Relaxed crystal structures

Cu3Ag (Pm-3m), relaxed in r2SCAN:
{"group": "Pm-3m", "cell": {"a": 3.727}, "sites": [["Cu", "3c", 0, 0.5, 0.5], ["Ag", "1a", 0, 0, 0]]}

CeCu2Ge2 (I4/mmm), relaxed in r2SCAN:
{"group": "I4/mmm", "cell": {"a": 4.144, "c": 10.231}, "sites": [["Ce", "2a", 0, 0, 0], ["Cu", "4d", 0, 0.5, 0.25], ["Ge", "4e", 0, 0, 0.3768]]}

MgCu6Al6 (Immm), relaxed in r2SCAN:
{"group": "Immm", "cell": {"a": 4.979, "b": 8.438, "c": 8.598}, "sites": [["Mg", "2a", 0, 0, 0], ["Cu", "4h", 0, 0.266, 0.5], ["Cu", "8k", 0.25, 0.25, 0.25], ["Al", "4g", 0, 0.3454, 0], ["Al", "4i", 0, 0, 0.3466], ["Al", "4j", 0.5, 0, 0.1933]]}

Cu6ZnAl6 (Immm), relaxed in r2SCAN:
{"group": "Immm", "cell": {"a": 4.987, "b": 8.412, "c": 8.526}, "sites": [["Zn", "2a", 0, 0, 0], ["Cu", "4h", 0, 0.2556, 0.5], ["Cu", "8k", 0.25, 0.25, 0.25], ["Al", "4g", 0, 0.3439, 0], ["Al", "4i", 0, 0, 0.3403], ["Al", "4j", 0.5, 0, 0.1794]]}

Pt2Cu2Be (I4/mmm), relaxed in r2SCAN:
{"group": "I4/mmm", "cell": {"a": 2.784, "c": 15.716}, "sites": [["Pt", "4e", 0, 0, 0.4094], ["Cu", "4e", 0, 0, 0.2034], ["Be", "2a", 0, 0, 0]]}

CuSb (P63/mmc), relaxed in r2SCAN:
{"group": "P6_3/mmc", "cell": {"a": 4.18, "c": 5.093}, "sites": [["Cu", "2a", 0, 0, 0], ["Sb", "2c", "1/3", "2/3", 0.25]]}
